Relaxed crystal structures

Ti3Mo4C7 (P3m1), relaxed in r2SCAN:
{"group": "P3m1", "cell": {"a": 2.975, "c": 18.73}, "sites": [["Mo", "1a", 0, 0, 0.0741], ["Mo", "1a", 0, 0, 0.2237], ["Mo", "1a", 0, 0, 0.3732], ["Mo", "1a", 0, 0, 0.5228], ["Ti", "1c", "2/3", "1/3", 0.6583], ["Ti", "1b", "1/3", "2/3", 0.7929], ["Ti", "1a", 0, 0, 0.9271], ["C", "1b", "1/3", "2/3", 0.0031], ["C", "1b", "1/3", "2/3", 0.1499], ["C", "1b", "1/3", "2/3", 0.2983], ["C", "1b", "1/3", "2/3", 0.4461], ["C", "1b", "1/3", "2/3", 0.5901], ["C", "1a", 0, 0, 0.7261], ["C", "1c", "2/3", "1/3", 0.8625]]}

Ti3Mo4C7 (R-3m), relaxed in r2SCAN:
{"group": "R-3m", "cell": {"a": 3.002, "c": 54.304}, "sites": [["Ti", "3a", 0, 0, 0], ["Ti", "6c", 0, 0, 0.0947], ["Mo", "6c", 0, 0, 0.3806], ["Mo", "6c", 0, 0, 0.1916], ["C", "6c", 0, 0, 0.31], ["C", "6c", 0, 0, 0.2621], ["C", "6c", 0, 0, 0.4514], ["C", "3b", 0, 0, 0.5]]}

Ti3Mo4C7 (R-3m), relaxed in r2SCAN:
{"group": "R-3m", "cell": {"a": 2.991, "c": 55.046}, "sites": [["Ti", "3a", 0, 0, 0], ["Ti", "6c", 0, 0, 0.1436], ["Mo", "6c", 0, 0, 0.3799], ["Mo", "6c", 0, 0, 0.4307], ["C", "6c", 0, 0, 0.3102], ["C", "6c", 0, 0, 0.2615], ["C", "6c", 0, 0, 0.2129], ["C", "3b", 0, 0, 0.5]]}

Ti3Cr4C7 (R-3m), relaxed in PBEsol:
{"group": "R-3m", "cell": {"a": 2.871, "c": 51.873}, "sites": [["Ti", "3a", 0, 0, 0], ["Ti", "6c", 0, 0, 0.142], ["Cr", "6c", 0, 0, 0.38], ["Cr", "6c", 0, 0, 0.4289], ["C", "6c", 0, 0, 0.3082], ["C", "6c", 0, 0, 0.2623], ["C", "6c", 0, 0, 0.2165], ["C", "3b", 0, 0, 0.5]]}

Ti2V5C4N3 (R-3m), relaxed in r2SCAN:
{"group": "R-3m", "cell": {"a": 2.892, "c": 52.494}, "sites": [["V", "3a", 0, 0, 0], ["Ti", "6c", 0, 0, 0.1419], ["V", "6c", 0, 0, 0.379], ["V", "6c", 0, 0, 0.4294], ["C", "6c", 0, 0, 0.3103], ["N", "6c", 0, 0, 0.2624], ["C", "6c", 0, 0, 0.2149], ["N", "3b", 0, 0, 0.5]]}

Ti3Mo4C7 (R3m), relaxed in r2SCAN:
{"group": "R3m", "cell": {"a": 2.99, "c": 55.116}, "sites": [["Mo", "3a", 0, 0, 0], ["Mo", "3a", 0, 0, 0.7598], ["Mo", "3a", 0, 0, 0.8106], ["Mo", "3a", 0, 0, 0.8614], ["Ti", "3a", 0, 0, 0.3802], ["Ti", "3a", 0, 0, 0.5741], ["Ti", "3a", 0, 0, 0.2869], ["C", "3a", 0, 0, 0.6904], ["C", "3a", 0, 0, 0.07], ["C", "3a", 0, 0, 0.119], ["C", "3a", 0, 0, 0.1689], ["C", "3a", 0, 0, 0.2177], ["C", "3a", 0, 0, 0.9306], ["C", "3a", 0, 0, 0.6433]]}

Ti3Mo4C7 (R3), relaxed in r2SCAN:
{"group": "R3", "cell": {"a": 8.113, "c": 7.509}, "sites": [["Mo", "3a", 0, 0, 0], ["Mo", "9b", 0.8581, 0.5657, -0.0071], ["Ti", "9b", 0.1442, 0.4276, -0.0058], ["C", "3a", 0, 0, 0.4883], ["C", "9b", 0.8556, 0.5724, 0.4957], ["C", "9b", 0.1402, 0.429, 0.4948]]}
